Relaxed structures from a DFT study of interstitial O in a stack of monoclinic HfO2(010) between TiN(001) electrodes

They can include metastable forms and reference structures, such as a clean host or a free molecule. Learned potentials proposed many of the starting structures, and made any amorphous part.

A periodic cell (Hf56N60O113Ti60), relaxed in r2SCAN:
289
Lattice="10.59 0 0 3.6134 10.0883 0 0.1023 0.1834 29.9502" pbc="T T T"
Ti 3.29 1.345 0.028
N 10.062 4.436 0.008
Ti 8.024 4.858 0.028
N 5.957 5.263 0.032
Ti 3.893 5.766 0
N 12.418 6.113 0.03
Ti 6.279 7.368 0.03
Ti 8.65 9.055 0.007
N 6.575 9.438 0.026
N 9.412 0.202 0.07
Ti 7.375 0.62 0.051
N 5.307 1.048 0.072
Ti 9.699 2.32 0.075
Ti 5.702 3.136 0.058
Ti 1.478 4.069 0.07
N 10.709 8.622 0.069
Ti 4.472 9.799 0.071
Ti 12.694 8.206 0.171
N 7.371 0.633 2.14
N 3.262 1.46 2.096
Ti 1.206 1.879 2.099
N 9.74 2.321 2.123
Ti 7.689 2.745 2.136
N 5.634 3.151 2.121
Ti 3.581 3.579 2.08
N 1.52 3.983 2.117
Ti 10.059 4.428 2.125
N 8 4.839 2.11
Ti 5.947 5.258 2.117
N 3.892 5.669 2.105
Ti 12.418 6.069 2.146
N 10.366 6.516 2.124
Ti 8.307 6.934 2.12
N 6.265 7.343 2.111
Ti 4.222 7.753 2.107
N 12.733 8.191 2.133
N 8.617 9.033 2.128
Ti 6.58 9.439 2.137
N 4.507 9.864 2.123
Ti 9.424 0.233 2.158
Ti 5.309 1.039 2.155
Ti 10.649 8.613 2.179
N 9.423 0.2 4.241
Ti 3.26 1.463 4.231
N 1.203 1.878 4.212
Ti 9.736 2.306 4.227
N 7.681 2.726 4.247
Ti 5.624 3.15 4.232
N 3.572 3.558 4.225
Ti 1.518 3.984 4.223
N 10.049 4.405 4.248
N 5.941 5.24 4.244
N 12.421 6.079 4.249
N 8.308 6.925 4.248
Ti 6.252 7.334 4.247
N 4.197 7.757 4.226
Ti 12.733 8.179 4.238
N 6.561 9.441 4.245
Ti 4.503 9.857 4.229
Ti 7.369 0.63 4.256
N 5.313 1.042 4.256
Ti 7.993 4.828 4.251
Ti 3.89 5.651 4.251
Ti 10.361 6.499 4.27
N 10.674 8.61 4.25
Ti 8.618 9.021 4.261
Ti 9.426 0.198 6.33
N 3.257 1.448 6.348
Ti 1.207 1.877 6.308
N 9.727 2.292 6.337
Ti 4.201 7.744 6.341
N 12.732 8.177 6.348
Ti 10.666 8.604 6.332
N 4.501 9.853 6.33
N 7.369 0.619 6.382
Ti 5.319 1.042 6.36
Ti 7.663 2.724 6.352
N 5.617 3.134 6.395
Ti 3.563 3.53 6.353
N 1.513 3.972 6.351
Ti 10.038 4.379 6.379
N 7.985 4.815 6.375
Ti 5.936 5.223 6.375
N 3.882 5.64 6.361
Ti 12.417 6.075 6.363
N 10.364 6.495 6.354
Ti 8.311 6.92 6.391
N 6.248 7.328 6.357
N 8.615 9.027 6.364
Ti 6.552 9.438 6.362
Ti 3.233 1.467 8.422
N 1.198 1.867 8.387
Ti 9.735 2.22 8.41
N 7.66 2.716 8.441
Ti 1.52 3.904 8.42
Ti 7.923 4.771 8.447
Ti 3.882 5.611 8.43
Ti 10.415 6.536 8.377
Ti 6.207 7.298 8.418
N 4.202 7.733 8.412
Ti 12.743 8.233 8.442
N 10.669 8.595 8.418
Ti 8.656 9.085 8.412
Ti 4.461 9.877 8.386
N 9.424 0.185 8.514
Ti 7.387 0.597 8.494
N 5.33 1.03 8.544
N 3.536 3.507 8.48
N 10.024 4.367 8.539
N 12.427 6.091 8.526
N 8.352 6.937 8.529
N 6.529 9.421 8.523
Ti 5.599 3.097 8.55
N 5.917 5.218 8.595
O 9.765 2.196 10.433
O 3.293 1.314 10.524
O 12.03 4.114 10.535
O 3.745 5.327 10.515
O 6.478 7.293 10.522
O 12.738 8.252 10.488
O 8.465 9.112 10.543
O 4.427 9.907 10.457
O 7.514 0.457 10.555
O 7.999 5.019 10.558
O 10.445 6.325 10.593
O 5.356 3.103 10.667
Hf 9.919 4.124 10.76
Hf 8.528 7.06 10.758
Hf 6.317 9.441 10.775
Hf 12.539 6.323 10.866
Hf 9.526 0.196 11.105
Hf 3.231 3.21 11.333
Hf 5.709 5.332 11.307
Hf 5.749 0.994 11.363
O 4.964 6.844 12.376
O 6.835 1.871 12.747
O 4.186 1.743 12.838
O 9.728 4.241 12.792
O 4.296 4.306 12.766
O 12.511 6.165 12.832
O 8.594 6.842 12.819
O 6.15 9.412 12.812
O 9.654 1.444 12.869
O 1.919 3.213 12.925
O 6.76 4.661 12.932
O 13.651 9.06 12.888
O 9.202 9.583 12.935
Hf 5.659 2.999 13.811
Hf 4.696 8.109 13.76
Hf 10.818 2.882 13.87
Hf 9.852 8.02 13.981
Hf 8.292 5.135 14.149
Hf 3.879 0.207 14.202
Hf 2.89 5.077 14.198
Hf 9.257 0.168 14.391
O 4.497 6.311 14.897
O 9.912 6.269 14.986
O 10.823 1.234 15.102
O 5.448 1.3 15.103
O 11.327 8.926 15.11
O 1.509 3.858 15.334
O 6.038 8.878 15.302
O 4.197 3.804 15.393
O 6.875 3.821 15.351
O 9.492 3.788 15.355
O 8.649 8.819 15.363
O 3.409 8.866 15.479
O 2.864 1.262 15.643
O 7.276 6.303 15.587
O 8.166 1.275 15.733
O 12.605 6.268 15.716
Hf 5.56 5.25 16.301
Hf 6.486 0.234 16.409
Hf 10.909 5.212 16.408
Hf 1.25 0.119 16.474
Hf 2.936 2.943 16.84
Hf 7.347 7.937 16.828
Hf 8.202 2.986 16.861
Hf 12.697 7.929 16.865
O 5.617 6.935 17.486
O 10.93 6.947 17.511
O 1.253 1.862 17.574
O 6.536 1.876 17.599
O 4.35 4.341 17.89
O 9.64 4.33 17.889
O 3.537 9.366 17.948
O 8.817 9.37 17.869
O 11.478 9.361 17.921
O 1.698 4.335 17.962
O 6.982 4.357 17.968
O 6.189 9.353 17.966
O 3.875 1.878 18.308
O 9.148 1.883 18.324
O 2.989 6.915 18.347
O 8.285 6.911 18.314
Hf 10.872 2.936 18.988
Hf 5.579 2.97 19.001
Hf 4.733 7.965 19.021
Hf 10.014 7.986 18.981
Hf 3.847 0.156 19.423
Hf 9.118 0.154 19.415
Hf 2.992 5.167 19.437
Hf 8.274 5.17 19.439
O 5.552 1.224 20.143
O 10.834 1.21 20.102
O 4.721 6.228 20.102
O 10.008 6.248 20.103
O 1.57 3.791 20.466
O 6.868 3.783 20.488
O 11.292 8.847 20.466
O 6 8.853 20.462
O 4.215 3.8 20.581
O 9.499 3.786 20.556
O 3.354 8.843 20.559
O 8.655 8.853 20.556
O 2.909 1.192 20.905
O 7.333 6.244 20.889
O 12.673 6.241 20.93
O 8.199 1.188 20.953
Hf 1.153 0.188 21.57
Hf 6.464 0.161 21.599
Hf 5.645 5.176 21.596
Hf 10.928 5.179 21.558
Hf 2.932 2.885 22.038
Hf 7.348 7.957 21.986
Hf 12.661 7.975 22.004
Hf 8.26 2.89 22.088
O 1.194 1.896 22.689
O 5.611 6.916 22.705
O 10.96 6.867 22.736
O 6.506 1.821 22.832
O 9.645 4.374 23.033
O 3.479 9.431 23.049
O 1.781 4.292 23.099
O 4.356 4.31 23.116
O 6.974 4.276 23.102
O 11.439 9.332 23.112
O 6.154 9.371 23.075
O 8.764 9.373 23.099
O 8.276 6.885 23.432
O 9.302 1.857 23.542
O 3.772 1.856 23.605
O 2.983 6.989 23.572
Hf 4.734 8.134 24.141
Hf 10.914 3.065 24.193
Hf 9.967 7.924 24.156
Hf 5.499 2.913 24.258
Hf 3.035 5.242 24.539
Hf 8.199 5.165 24.583
Hf 7.372 10.094 24.626
Hf 12.64 10.129 24.636
O 5.223 1.264 25.535
O 11.9 4.825 25.473
O 4.741 6.579 25.527
O 0.931 1.858 25.639
O 9.395 3.788 25.628
O 6.823 3.923 25.602
O 9.642 6.36 25.58
O 8.577 8.728 25.599
O 11.172 8.894 25.563
O 5.886 9.071 25.618
O 4.17 3.987 25.732
O 3.317 8.883 25.681
O 7.987 1.358 25.763
Hf 10.017 10.148 26.623
Hf 6.035 5.42 26.907
Hf 10.55 4.86 27.028
Hf 7.925 2.857 27.209
Hf 8.5 7.26 27.224
Hf 4.584 8.129 27.187
Hf 1.163 1.811 27.619
O 8.125 5.054 27.741
O 3.19 1.796 27.809
Hf 3.727 3.725 27.764
O 6.441 7.346 27.757
O 9.882 2.78 27.889
O 5.842 3.496 27.894
O 1.647 4.01 27.89
O 4.127 5.905 27.857
O 10.385 6.633 27.939
O 4.503 9.971 27.944
O 8.919 9.143 27.99
O 7.348 1.069 28.062
N 4.279 7.963 29.781
N 1.286 2.033 29.899
N 7.805 2.945 29.913
N 3.69 3.759 29.893
Ti 10.494 6.72 29.945
N 8.417 7.125 29.884

A periodic cell (Hf56N60O113Ti60), relaxed in r2SCAN:
289
Lattice="10.59 0 0 3.6134 10.0883 0 0.1023 0.1834 29.9502" pbc="T T T"
Ti 3.284 1.371 0.029
N 10.057 4.46 0.009
Ti 8.018 4.881 0.027
N 5.952 5.287 0.034
Ti 3.887 5.791 0
N 12.413 6.139 0.029
Ti 6.275 7.393 0.03
Ti 8.643 9.079 0.006
N 6.57 9.463 0.028
N 9.407 0.227 0.069
Ti 7.369 0.645 0.051
N 5.3 1.073 0.073
Ti 9.694 2.346 0.074
Ti 5.696 3.161 0.056
Ti 1.472 4.094 0.069
N 10.703 8.648 0.068
Ti 4.467 9.822 0.073
Ti 12.689 8.232 0.171
N 7.365 0.664 2.136
N 3.257 1.49 2.097
Ti 1.201 1.909 2.099
N 9.735 2.351 2.121
Ti 7.682 2.776 2.136
N 5.628 3.181 2.121
Ti 3.576 3.609 2.081
N 1.514 4.013 2.116
Ti 10.053 4.458 2.125
N 7.994 4.87 2.109
Ti 5.942 5.288 2.117
N 3.886 5.699 2.103
Ti 12.412 6.098 2.145
N 10.361 6.546 2.123
Ti 8.302 6.964 2.118
N 6.261 7.373 2.112
Ti 4.219 7.783 2.11
N 12.729 8.222 2.131
N 8.612 9.063 2.133
Ti 6.577 9.469 2.139
N 4.503 9.894 2.125
Ti 9.42 0.264 2.158
Ti 5.304 1.069 2.153
Ti 10.643 8.643 2.178
N 9.42 0.235 4.236
Ti 3.256 1.497 4.234
N 1.199 1.913 4.21
Ti 9.731 2.341 4.223
N 7.677 2.762 4.242
Ti 5.619 3.187 4.238
N 3.566 3.595 4.22
Ti 1.512 4.021 4.22
N 10.044 4.442 4.247
N 5.936 5.279 4.242
Ti 3.885 5.69 4.247
N 12.416 6.116 4.247
Ti 6.249 7.372 4.249
N 4.194 7.793 4.229
Ti 12.729 8.214 4.233
N 10.67 8.645 4.249
Ti 4.501 9.892 4.227
Ti 7.363 0.666 4.251
N 5.309 1.078 4.258
Ti 7.988 4.867 4.25
Ti 10.355 6.536 4.268
N 8.303 6.962 4.252
Ti 8.614 9.058 4.267
N 6.558 9.477 4.251
Ti 9.426 0.235 6.318
N 3.254 1.49 6.342
Ti 1.201 1.916 6.306
N 9.724 2.332 6.336
Ti 7.665 2.77 6.344
Ti 3.551 3.578 6.343
N 1.504 4.014 6.344
Ti 4.199 7.788 6.342
N 12.73 8.216 6.346
Ti 10.665 8.64 6.329
N 4.498 9.893 6.336
N 7.368 0.66 6.362
Ti 5.316 1.082 6.368
N 5.612 3.181 6.378
Ti 10.032 4.423 6.376
N 7.98 4.86 6.374
Ti 5.932 5.275 6.374
N 3.877 5.685 6.362
Ti 12.411 6.117 6.359
N 10.359 6.537 6.357
Ti 8.308 6.967 6.404
N 6.245 7.374 6.366
N 8.613 9.069 6.371
Ti 6.549 9.478 6.372
Ti 3.219 1.521 8.403
N 1.193 1.913 8.387
Ti 9.735 2.259 8.418
N 7.658 2.772 8.418
Ti 1.507 3.959 8.407
Ti 7.926 4.825 8.447
Ti 3.869 5.656 8.436
Ti 10.411 6.573 8.386
Ti 6.202 7.349 8.434
N 4.2 7.779 8.411
Ti 12.741 8.269 8.445
N 10.671 8.637 8.413
Ti 8.662 9.131 8.409
Ti 4.454 9.924 8.41
N 9.427 0.222 8.48
Ti 7.408 0.639 8.467
Ti 5.589 3.176 8.488
N 3.523 3.561 8.456
N 10.015 4.409 8.538
N 12.42 6.133 8.529
N 8.35 6.998 8.547
N 5.339 1.085 8.575
N 5.91 5.275 8.597
N 6.54 9.467 8.555
O 7.5 0.555 10.437
O 9.742 2.217 10.437
O 3.301 1.372 10.469
O 12.003 4.182 10.534
O 3.725 5.37 10.523
O 6.47 7.36 10.545
O 12.747 8.275 10.478
O 4.402 9.969 10.476
O 5.322 3.2 10.606
O 7.988 5.076 10.571
O 10.434 6.359 10.595
O 8.506 9.215 10.747
Hf 9.894 4.142 10.777
Hf 8.53 7.131 10.772
Hf 6.29 9.511 10.807
Hf 12.526 6.359 10.898
Hf 5.701 1.196 11.083
Hf 9.435 0.191 11.168
Hf 3.107 3.217 11.325
Hf 5.71 5.351 11.278
O 4.954 6.754 12.431
O 6.758 1.902 12.584
O 1.745 2.743 12.719
O 4.272 1.51 12.768
O 4.185 4.159 12.808
O 9.695 4.202 12.792
O 8.644 6.94 12.831
O 6.245 9.314 12.841
O 9.462 1.38 12.884
O 6.729 4.666 12.928
O 12.519 6.064 12.855
O 3.324 9.091 12.869
O 11.227 9.175 12.96
Hf 10.741 2.722 13.842
Hf 5.658 2.942 13.772
Hf 4.764 8.088 13.787
Hf 10.068 7.929 13.956
Hf 8.302 5.118 14.13
Hf 3.753 0.26 14.294
Hf 2.966 5.141 14.294
Hf 12.67 9.991 14.275
O 10.036 6.185 14.914
O 10.749 1.1 15.042
O 4.55 6.278 14.957
O 5.428 1.268 15.06
O 8.644 8.861 15.11
O 1.534 3.821 15.232
O 6.889 3.779 15.31
O 4.215 3.776 15.434
O 9.482 3.754 15.359
O 6.01 8.887 15.361
O 3.343 8.745 15.463
O 11.263 8.756 15.488
O 7.329 6.277 15.586
O 8.142 1.187 15.679
O 2.779 1.277 15.652
O 12.635 6.219 15.795
Hf 5.611 5.181 16.338
Hf 6.462 0.187 16.4
Hf 10.927 5.139 16.401
Hf 1.127 0.1 16.466
Hf 8.209 2.901 16.825
Hf 7.341 7.924 16.795
Hf 2.916 2.939 16.855
Hf 12.653 7.917 16.916
O 5.652 6.899 17.494
O 1.201 1.848 17.552
O 6.516 1.841 17.574
O 10.917 6.854 17.563
O 8.774 9.303 17.783
O 4.354 4.315 17.913
O 6.988 4.305 17.937
O 9.635 4.277 17.887
O 1.701 4.292 17.956
O 3.491 9.33 17.951
O 6.152 9.33 17.97
O 11.421 9.331 18.031
O 3.853 1.845 18.293
O 9.125 1.833 18.326
O 8.267 6.88 18.307
O 2.992 6.88 18.392
Hf 5.575 2.926 18.995
Hf 10.847 2.901 18.997
Hf 4.729 7.928 19.014
Hf 9.991 7.941 18.984
Hf 3.808 0.12 19.412
Hf 8.266 5.136 19.421
Hf 12.701 10.206 19.45
Hf 2.99 5.142 19.451
O 5.54 1.178 20.118
O 10.819 1.181 20.11
O 4.724 6.196 20.109
O 9.987 6.215 20.118
O 1.555 3.766 20.466
O 6.857 3.753 20.473
O 5.979 8.821 20.468
O 8.626 8.825 20.532
O 11.264 8.799 20.521
O 4.21 3.761 20.587
O 9.484 3.753 20.56
O 3.339 8.814 20.568
O 2.895 1.162 20.896
O 7.329 6.207 20.889
O 8.177 1.16 20.967
O 12.668 6.206 20.953
Hf 6.44 0.133 21.599
Hf 1.138 0.157 21.573
Hf 5.639 5.144 21.595
Hf 10.916 5.154 21.564
Hf 2.919 2.856 22.035
Hf 7.334 7.924 21.978
Hf 12.643 7.95 22.014
Hf 8.247 2.867 22.093
O 1.183 1.868 22.693
O 5.602 6.888 22.706
O 6.484 1.803 22.829
O 10.952 6.835 22.756
O 9.632 4.353 23.037
O 1.77 4.262 23.102
O 4.344 4.288 23.116
O 6.966 4.252 23.102
O 6.145 9.345 23.073
O 8.75 9.35 23.09
O 11.422 9.312 23.131
O 3.465 9.41 23.057
O 8.269 6.87 23.433
O 9.29 1.838 23.544
O 3.761 1.836 23.603
O 2.974 6.972 23.589
Hf 4.726 8.11 24.141
Hf 10.901 3.046 24.195
Hf 9.961 7.912 24.16
Hf 5.488 2.899 24.258
Hf 3.017 5.218 24.534
Hf 8.19 5.155 24.581
Hf 7.362 10.077 24.619
Hf 12.627 10.113 24.641
O 5.209 1.254 25.534
O 11.881 4.812 25.469
O 4.749 6.569 25.531
O 0.925 1.851 25.646
O 9.381 3.779 25.632
O 6.808 3.925 25.605
O 9.631 6.351 25.585
O 8.57 8.721 25.6
O 11.162 8.884 25.579
O 5.874 9.066 25.618
O 4.151 3.976 25.733
O 3.309 8.871 25.688
O 7.976 1.354 25.764
Hf 10.009 10.149 26.625
Hf 6.03 5.431 26.908
Hf 10.536 4.866 27.028
Hf 7.917 2.863 27.205
Hf 8.493 7.267 27.225
Hf 4.58 8.143 27.184
Hf 1.158 1.825 27.623
O 8.122 5.062 27.742
O 3.184 1.814 27.819
Hf 3.718 3.743 27.765
O 6.438 7.356 27.762
O 9.875 2.794 27.892
O 5.834 3.511 27.898
O 1.64 4.029 27.892
O 4.121 5.922 27.861
O 10.38 6.645 27.938
O 4.499 9.984 27.946
O 8.904 9.155 27.992
O 7.335 1.082 28.063
N 4.275 7.986 29.788
N 1.28 2.057 29.902
N 7.799 2.968 29.914
N 3.684 3.784 29.896
Ti 10.489 6.745 29.942
N 8.412 7.148 29.885

A periodic cell (Hf56N60O113Ti60), relaxed in r2SCAN:
289
Lattice="10.59 0 0 3.6134 10.0883 0 0.1023 0.1834 29.9502" pbc="T T T"
Ti 7.362 0.619 0.048
Ti 3.272 1.348 0.027
N 10.046 4.436 0.009
Ti 8.008 4.86 0.024
N 5.941 5.264 0.034
Ti 3.877 5.768 -0.003
N 12.403 6.113 0.03
Ti 6.264 7.369 0.03
Ti 8.633 9.057 0.006
N 6.559 9.44 0.026
N 9.396 0.202 0.068
N 5.29 1.049 0.073
Ti 9.684 2.322 0.074
Ti 5.686 3.135 0.057
Ti 1.464 4.067 0.07
N 10.694 8.623 0.069
Ti 4.456 9.801 0.072
Ti 12.679 8.205 0.171
N 7.353 0.633 2.135
N 3.244 1.46 2.102
Ti 1.19 1.878 2.099
N 9.723 2.319 2.121
Ti 7.67 2.744 2.136
N 5.616 3.151 2.119
Ti 3.563 3.577 2.079
N 1.503 3.981 2.118
Ti 10.042 4.427 2.124
N 7.982 4.838 2.107
Ti 5.928 5.258 2.117
N 3.874 5.667 2.105
Ti 12.402 6.066 2.145
N 10.349 6.515 2.122
Ti 8.289 6.933 2.119
N 6.248 7.343 2.112
Ti 4.206 7.751 2.11
N 12.716 8.19 2.13
N 8.599 9.032 2.127
Ti 6.563 9.439 2.137
N 4.49 9.863 2.124
Ti 9.408 0.232 2.158
Ti 5.291 1.039 2.154
Ti 10.631 8.611 2.177
N 9.406 0.196 4.234
Ti 3.24 1.46 4.242
N 1.184 1.874 4.215
Ti 9.718 2.301 4.222
N 7.661 2.723 4.241
Ti 5.601 3.148 4.231
N 3.552 3.554 4.23
Ti 1.499 3.979 4.224
N 10.029 4.402 4.245
Ti 7.972 4.825 4.25
N 5.92 5.238 4.242
N 12.402 6.076 4.247
N 8.288 6.921 4.245
Ti 6.231 7.333 4.249
N 4.178 7.754 4.228
Ti 12.716 8.174 4.231
N 10.655 8.606 4.244
Ti 4.487 9.855 4.225
Ti 7.349 0.628 4.253
N 5.293 1.038 4.255
Ti 3.87 5.647 4.253
Ti 10.341 6.495 4.263
Ti 8.597 9.019 4.259
N 6.542 9.438 4.251
Ti 9.409 0.19 6.315
Ti 1.185 1.868 6.316
N 9.706 2.285 6.335
Ti 7.641 2.72 6.341
N 1.489 3.964 6.344
N 10.342 6.487 6.347
Ti 4.181 7.742 6.342
N 12.712 8.169 6.343
Ti 10.646 8.593 6.32
N 4.482 9.847 6.34
N 7.35 0.612 6.36
Ti 5.298 1.036 6.36
N 3.236 1.443 6.355
N 5.592 3.13 6.39
Ti 3.538 3.53 6.364
Ti 10.016 4.371 6.372
N 7.962 4.811 6.367
Ti 5.91 5.22 6.372
N 3.859 5.638 6.364
Ti 12.395 6.069 6.359
Ti 8.288 6.915 6.386
N 6.225 7.323 6.361
N 8.594 9.02 6.357
Ti 6.53 9.43 6.374
Ti 3.229 1.443 8.394
N 1.18 1.857 8.405
Ti 9.712 2.196 8.418
N 7.635 2.712 8.418
Ti 1.474 3.904 8.4
Ti 7.904 4.762 8.43
Ti 3.855 5.605 8.432
Ti 10.393 6.525 8.373
Ti 6.179 7.3 8.425
N 4.178 7.729 8.411
Ti 12.726 8.229 8.438
N 10.653 8.582 8.402
Ti 8.64 9.056 8.403
Ti 4.435 9.88 8.419
N 9.403 0.171 8.472
Ti 7.374 0.593 8.454
N 3.496 3.493 8.511
N 9.993 4.354 8.529
N 12.403 6.085 8.524
N 8.321 6.924 8.519
N 5.312 1.021 8.564
Ti 5.577 3.11 8.552
N 5.892 5.22 8.586
N 6.507 9.423 8.559
O 9.714 2.157 10.434
O 7.48 0.502 10.46
O 11.972 4.143 10.509
O 3.722 5.324 10.537
O 12.75 8.232 10.474
O 8.477 9.053 10.499
O 4.403 9.921 10.478
O 5.32 3.151 10.589
O 7.957 4.991 10.562
O 10.416 6.31 10.569
O 6.422 7.272 10.578
Hf 8.505 7.031 10.743
O 3.473 1.262 10.755
Hf 9.87 4.078 10.765
Hf 6.274 9.426 10.817
Hf 12.498 6.32 10.871
Hf 9.419 0.125 11.226
Hf 5.698 0.939 11.173
Hf 3.127 3.253 11.197
Hf 5.718 5.29 11.297
O 4.874 6.645 12.5
O 6.467 1.932 12.647
O 1.833 2.62 12.654
O 4.182 3.945 12.836
O 9.759 4.222 12.778
O 12.567 5.947 12.797
O 8.664 6.941 12.785
O 9.465 1.432 12.887
O 3.386 9.139 12.883
O 11.455 9.196 12.861
O 6.161 9.323 12.854
O 8.8 9.787 12.897
O 6.768 4.722 12.974
Hf 10.834 2.754 13.797
Hf 4.757 8.078 13.797
Hf 9.976 8.26 13.789
Hf 5.735 3.106 13.954
Hf 8.406 5.263 14.139
Hf 3.023 5.188 14.29
Hf 7.401 10.14 14.343
Hf 12.713 10.072 14.302
O 10.03 6.393 14.861
O 4.574 6.322 15.028
O 10.747 1.186 15.069
O 5.342 1.343 15.056
O 1.582 3.886 15.175
O 9.537 3.868 15.343
O 6.952 3.886 15.384
O 6.028 8.872 15.372
O 8.642 8.88 15.364
O 11.242 8.903 15.41
O 4.27 3.841 15.464
O 3.373 8.804 15.463
O 2.791 1.297 15.618
O 7.357 6.342 15.63
O 8.118 1.298 15.654
O 12.639 6.309 15.727
Hf 10.931 5.263 16.311
Hf 6.448 0.278 16.413
Hf 5.65 5.266 16.412
Hf 1.166 0.156 16.456
Hf 2.939 2.952 16.836
Hf 8.261 2.985 16.832
Hf 7.39 7.967 16.878
Hf 12.65 7.988 16.892
O 10.928 6.932 17.536
O 1.234 1.89 17.552
O 6.547 1.926 17.582
O 5.68 6.95 17.558
O 1.73 4.346 17.91
O 4.383 4.366 17.938
O 9.673 4.354 17.872
O 3.506 9.392 17.943
O 8.809 9.386 17.885
O 7.024 4.369 17.975
O 6.171 9.392 17.976
O 11.443 9.402 18.007
O 3.88 1.893 18.294
O 9.159 1.897 18.317
O 8.309 6.931 18.348
O 2.995 6.942 18.36
Hf 5.597 2.98 19.015
Hf 10.881 2.974 18.971
Hf 4.726 7.997 19.028
Hf 10.03 8.001 18.999
Hf 3.836 0.17 19.427
Hf 9.114 0.185 19.441
Hf 3.002 5.195 19.427
Hf 8.301 5.181 19.446
O 5.553 1.237 20.144
O 10.844 1.241 20.101
O 4.718 6.259 20.121
O 10.019 6.265 20.128
O 1.58 3.821 20.447
O 6.878 3.798 20.495
O 5.997 8.872 20.475
O 11.29 8.855 20.514
O 4.224 3.819 20.593
O 9.511 3.797 20.561
O 3.351 8.874 20.567
O 8.651 8.873 20.564
O 2.909 1.216 20.907
O 7.338 6.255 20.893
O 12.681 6.259 20.943
O 8.192 1.21 20.963
Hf 1.151 0.213 21.571
Hf 6.457 0.174 21.609
Hf 5.646 5.196 21.595
Hf 10.941 5.195 21.567
Hf 2.938 2.907 22.037
Hf 7.348 7.97 21.988
Hf 12.659 7.992 22.011
Hf 8.26 2.911 22.094
O 1.192 1.921 22.69
O 5.615 6.93 22.715
O 6.504 1.838 22.84
O 10.968 6.875 22.757
O 9.645 4.389 23.04
O 1.783 4.309 23.1
O 4.357 4.328 23.125
O 6.973 4.29 23.107
O 11.435 9.349 23.13
O 3.479 9.45 23.057
O 6.153 9.389 23.08
O 8.762 9.387 23.107
O 8.278 6.9 23.438
O 9.299 1.872 23.548
O 3.77 1.872 23.605
O 2.985 7.005 23.584
Hf 4.733 8.149 24.14
Hf 10.911 3.079 24.193
Hf 9.968 7.937 24.163
Hf 5.497 2.926 24.258
Hf 3.033 5.256 24.541
Hf 8.195 5.179 24.585
Hf 7.368 10.107 24.628
Hf 12.637 10.144 24.641
O 5.215 1.277 25.54
O 11.895 4.828 25.475
O 4.741 6.593 25.534
O 0.912 1.859 25.639
O 9.387 3.798 25.633
O 6.817 3.937 25.606
O 9.637 6.37 25.587
O 8.571 8.738 25.604
O 11.169 8.904 25.577
O 5.881 9.084 25.625
O 4.165 4.002 25.739
O 3.312 8.893 25.686
O 7.973 1.371 25.764
Hf 10.006 10.156 26.625
Hf 6.023 5.426 26.909
Hf 10.542 4.868 27.026
Hf 7.915 2.866 27.207
Hf 8.49 7.268 27.225
Hf 4.577 8.14 27.18
Hf 1.149 1.815 27.616
O 8.111 5.06 27.746
O 3.176 1.799 27.81
Hf 3.715 3.728 27.761
O 6.431 7.351 27.763
O 9.869 2.783 27.892
O 5.829 3.5 27.897
O 1.635 4.011 27.892
O 4.114 5.907 27.862
O 10.373 6.638 27.944
O 8.906 9.15 27.994
O 4.489 9.976 27.95
O 7.336 1.077 28.065
N 4.264 7.964 29.789
N 1.271 2.034 29.902
N 7.79 2.947 29.916
N 3.675 3.76 29.895
Ti 10.478 6.72 29.945
N 8.401 7.126 29.886
